Relaxed crystal structures

SrY2ZnO5 (P63/mmc), relaxed in r2SCAN:
{"group": "P6_3/mmc", "cell": {"a": 3.789, "c": 23.167}, "sites": [["Sr", "2a", 0, 0, 0], ["Y", "4f", "1/3", "2/3", 0.1441], ["Zn", "2b", 0, 0, 0.25], ["O", "2c", "1/3", "2/3", 0.25], ["O", "4e", 0, 0, 0.1619], ["O", "4f", "1/3", "2/3", 0.0562]]}

SrY2ZnO5 (Pnma), relaxed in r2SCAN:
{"group": "Pnma", "cell": {"a": 12.174, "b": 5.648, "c": 7.03}, "sites": [["Sr", "4c", 0.9073, 0.25, 0.9109], ["Y", "4c", 0.2918, 0.25, 0.1208], ["Y", "4c", 0.0739, 0.25, 0.3981], ["Zn", "4c", 0.6525, 0.25, 0.693], ["O", "8d", 0.4354, -0.0043, 0.168], ["O", "8d", 0.2216, 0.5046, 0.3519], ["O", "4c", 0.0952, 0.25, 0.0682]]}

SrY2ZnO5 (P4/ncc), relaxed in r2SCAN:
{"group": "P4/ncc", "origin": 1, "cell": {"a": 6.468, "c": 11.255}, "sites": [["Sr", "4c", 0, 0.5, -0.0023], ["Y", "8f", 0.1738, 0.1738, 0.25], ["Zn", "4b", 0, 0, 0], ["O", "4c", 0, 0.5, 0.2343], ["O", "16g", 0.3634, 0.34, 0.1203]]}

SrY2ZnO5 (Pnma), relaxed in r2SCAN:
{"group": "Pnma", "cell": {"a": 5.77, "b": 7.14, "c": 13.025}, "sites": [["Sr", "4c", 0.2832, 0.25, 0.432], ["Y", "8d", 0.2533, 0.0243, 0.1835], ["Zn", "4c", 0.2752, 0.25, 0.9108], ["O", "4c", 0.0396, 0.25, 0.2764], ["O", "4c", 0.62, 0.25, 0.8882], ["O", "4c", 0.2302, 0.25, 0.06], ["O", "8d", 0.1198, 0.0427, 0.8423]]}

SrY2ZnO5 (P21/m), relaxed in r2SCAN:
{"group": "P2_1/m", "cell": {"a": 9.6, "b": 3.473, "c": 8.571, "beta": 111.66}, "sites": [["Sr", "2e", 0.8589, 0.75, 0.2528], ["Y", "2e", 0.4929, 0.25, 0.1704], ["Y", "2e", 0.1548, 0.75, 0.1475], ["Zn", "2e", 0.2482, 0.25, 0.459], ["O", "2e", 0.3042, 0.25, 0.259], ["O", "2e", 0.644, 0.25, 0.0084], ["O", "2e", 0.6244, 0.75, 0.3086], ["O", "2e", 0.9783, 0.25, 0.125], ["O", "2e", 0.1349, 0.75, 0.424]]}

SrY2ZnO5 (Imm2), relaxed in r2SCAN:
{"group": "Imm2", "cell": {"a": 3.567, "b": 11.728, "c": 5.829}, "sites": [["Sr", "2b", 0.5, 0, 0.5], ["Y", "4d", 0.5, 0.2024, -0.0591], ["Zn", "2a", 0, 0, 0.0267], ["O", "4d", 0, 0.1445, 0.2032], ["O", "4d", 0, 0.1571, 0.6979], ["O", "2b", 0.5, 0, 0.9161]]}

SrY2ZnO5 (Pna21), relaxed in r2SCAN:
{"group": "Pna2_1", "cell": {"a": 12.178, "b": 7.052, "c": 5.62}, "sites": [["Sr", "4a", 0.0908, 0.0767, 0], ["Y", "4a", 0.0748, 0.4005, 0.4845], ["Y", "4a", 0.2085, 0.6235, 0.9765], ["Zn", "4a", 0.1539, 0.8089, 0.4806], ["O", "4a", 0.0655, 0.6652, 0.242], ["O", "4a", 0.0641, 0.6735, 0.7339], ["O", "4a", 0.0997, 0.0728, 0.5225], ["O", "4a", 0.2086, 0.3342, 0.1876], ["O", "4a", 0.2411, 0.3899, 0.6876]]}

SrY2ZnO5 (Pnma), relaxed in r2SCAN:
{"group": "Pnma", "cell": {"a": 9.562, "b": 7.249, "c": 7.457}, "sites": [["Sr", "4c", -0.016, 0.25, 0.3421], ["Y", "8d", 0.2031, 0.0047, -0.0387], ["Zn", "4c", 0.0096, 0.25, 0.7332], ["O", "4c", 0.2332, 0.25, 0.3298], ["O", "4c", 0.831, 0.25, 0.6084], ["O", "4c", 0.0127, 0.25, -0.0012], ["O", "8d", 0.1288, 0.0441, 0.6683]]}

SrY2BeO5 (Pnma), no spin, relaxed in r2SCAN:
{"group": "Pnma", "cell": {"a": 9.899, "b": 6.88, "c": 6.48}, "sites": [["Sr", "4c", -0.0085, 0.25, 0.3856], ["Y", "8d", 0.1897, -0.0119, 0.0279], ["Be", "4c", 0.0337, 0.25, 0.7767], ["O", "4c", 0.2375, 0.25, 0.3062], ["O", "4c", 0.8615, 0.25, 0.7219], ["O", "4c", 0.0325, 0.25, 0.0206], ["O", "8d", 0.1096, 0.0592, 0.6909]]}

SrY2ZnO5 (P21/c), relaxed in r2SCAN:
{"group": "P2_1/n", "cell": {"a": 7.048, "b": 12.17, "c": 5.628, "beta": 89.84}, "sites": [["Sr", "4e", 0.0779, 0.0918, 0.7462], ["Y", "4e", 0.4005, 0.0746, 0.243], ["Y", "4e", 0.6233, 0.2085, 0.7303], ["Zn", "4e", 0.8087, 0.1536, 0.2387], ["O", "4e", 0.6682, 0.0674, 0.0003], ["O", "4e", 0.6695, 0.0621, 0.4921], ["O", "4e", 0.0723, 0.0991, 0.272], ["O", "4e", 0.3352, 0.2096, 0.9437], ["O", "4e", 0.3882, 0.2395, 0.4436]]}

SrNd2ZnO5 (P4/ncc), no spin, relaxed in r2SCAN:
{"group": "P4/ncc", "origin": 1, "cell": {"a": 6.733, "c": 11.374}, "sites": [["Sr", "4c", 0, 0.5, -0.0067], ["Nd", "8f", 0.1733, 0.1733, 0.25], ["Zn", "4b", 0, 0, 0], ["O", "4c", 0, 0.5, 0.2217], ["O", "16g", 0.3748, 0.3323, 0.1165]]}

SrNd2ZnO5 (Pna21), no spin, relaxed in r2SCAN:
{"group": "Pna2_1", "cell": {"a": 12.571, "b": 7.299, "c": 5.765}, "sites": [["Sr", "4a", 0.0877, 0.0722, 0], ["Nd", "4a", 0.0758, 0.3999, 0.4779], ["Nd", "4a", 0.2085, 0.622, 0.9673], ["Zn", "4a", 0.1528, 0.81, 0.4735], ["O", "4a", 0.0658, 0.6697, 0.2392], ["O", "4a", 0.0634, 0.6781, 0.72], ["O", "4a", 0.0988, 0.0651, 0.5239], ["O", "4a", 0.2065, 0.3231, 0.1609], ["O", "4a", 0.2479, 0.397, 0.6662]]}

SrY2ZnO5 (Pna21), relaxed in r2SCAN+rVV10:
{"group": "Pna2_1", "cell": {"a": 12.146, "b": 7.02, "c": 5.603}, "sites": [["Sr", "4a", 0.0902, 0.0771, 0], ["Y", "4a", 0.0749, 0.4011, 0.4854], ["Y", "4a", 0.2083, 0.6245, 0.9774], ["Zn", "4a", 0.1544, 0.8091, 0.4812], ["O", "4a", 0.065, 0.6667, 0.2428], ["O", "4a", 0.0637, 0.6749, 0.7345], ["O", "4a", 0.0998, 0.0734, 0.5236], ["O", "4a", 0.2084, 0.335, 0.1885], ["O", "4a", 0.241, 0.3911, 0.6884]]}

SrY2ZnO5 (P4/ncc), relaxed in r2SCAN+rVV10:
{"group": "P4/ncc", "origin": 1, "cell": {"a": 6.437, "c": 11.222}, "sites": [["Sr", "4c", 0, 0.5, -0.0008], ["Y", "8f", 0.1726, 0.1726, 0.25], ["Zn", "4b", 0, 0, 0], ["O", "4c", 0, 0.5, 0.2416], ["O", "16g", 0.3569, 0.3448, 0.1199]]}

SrY2ZnO5 (P21/m), relaxed in r2SCAN+rVV10:
{"group": "P2_1/m", "cell": {"a": 8.515, "b": 3.409, "c": 9.319, "beta": 108.9}, "sites": [["Sr", "2e", 0.2161, 0.25, 0.1175], ["Y", "2e", 0.3243, 0.25, 0.4944], ["Y", "2e", 0.6238, 0.25, 0.1657], ["Zn", "2e", 0.04, 0.25, 0.7585], ["O", "2e", 0.2269, 0.25, 0.688], ["O", "2e", 0.5217, 0.25, 0.3768], ["O", "2e", 0.5656, 0.25, 0.9111], ["O", "2e", 0.805, 0.25, 0.6708], ["O", "2e", 0.9019, 0.25, 0.1083]]}
